Relaxed crystal structures

La2Mo2O9 (P1), relaxed in HSE06:
{"group": "P1", "cell": {"a": 7.018, "b": 7.237, "c": 7.355, "alpha": 93.7, "beta": 90.39, "gamma": 88.62}, "sites": [["La", "1a", 0, 0, 0], ["La", "1a", 0.2275, 0.41, 0.3033], ["La", "1a", 0.515, 0.2258, 0.836], ["La", "1a", 0.7468, 0.7508, 0.5886], ["Mo", "1a", 0.0481, 0.4099, 0.7739], ["Mo", "1a", 0.1926, 0.9052, 0.4764], ["Mo", "1a", 0.5319, 0.7799, 0.0213], ["Mo", "1a", 0.7029, 0.2935, 0.3634], ["O", "1a", 0.0501, -0.0075, 0.6579], ["O", "1a", 0.1976, 0.3193, 0.9672], ["O", "1a", 0.2038, 0.0617, 0.3049], ["O", "1a", 0.2585, 0.3429, 0.6299], ["O", "1a", 0.3731, 0.6676, 0.1612], ["O", "1a", 0.3561, 0.953, 0.9525], ["O", "1a", 0.4143, 0.8452, 0.5596], ["O", "1a", 0.5374, 0.2494, 0.1807], ["O", "1a", 0.5837, 0.5948, 0.8551], ["O", "1a", 0.5699, 0.495, 0.4456], ["O", "1a", 0.6704, 0.1191, 0.5121], ["O", "1a", 0.7208, 0.8324, 0.1782], ["O", "1a", 0.7046, 0.9382, 0.8519], ["O", "1a", 0.8584, 0.2774, 0.8598], ["O", "1a", 0.9134, 0.2718, 0.2275], ["O", "1a", 0.9077, 0.4275, 0.5533], ["O", "1a", 1.0239, 0.6468, 0.8379], ["O", "1a", 1.0601, 0.7139, 0.3909]]}

LaScO3 (R3c), relaxed in HSE06:
{"group": "R3c", "cell": {"a": 5.743, "c": 14.001}, "sites": [["La", "6a", 0, 0, 0.265], ["Sc", "6a", 0, 0, 0.0031], ["O", "18b", 0.5953, 0.0104, 0.245]]}

LaAsO4 (P21/c), relaxed in HSE06:
{"group": "P2_1/n", "cell": {"a": 7.042, "b": 7.236, "c": 6.781, "beta": 104.89}, "sites": [["La", "4e", 0.2833, 0.153, 0.0962], ["As", "4e", 0.304, 0.1618, 0.6121], ["O", "4e", 0.2544, 0.9979, 0.4302], ["O", "4e", 0.3901, 0.3394, 0.4985], ["O", "4e", 0.4795, 0.1052, 0.8238], ["O", "4e", 0.1195, 0.2124, 0.7177]]}
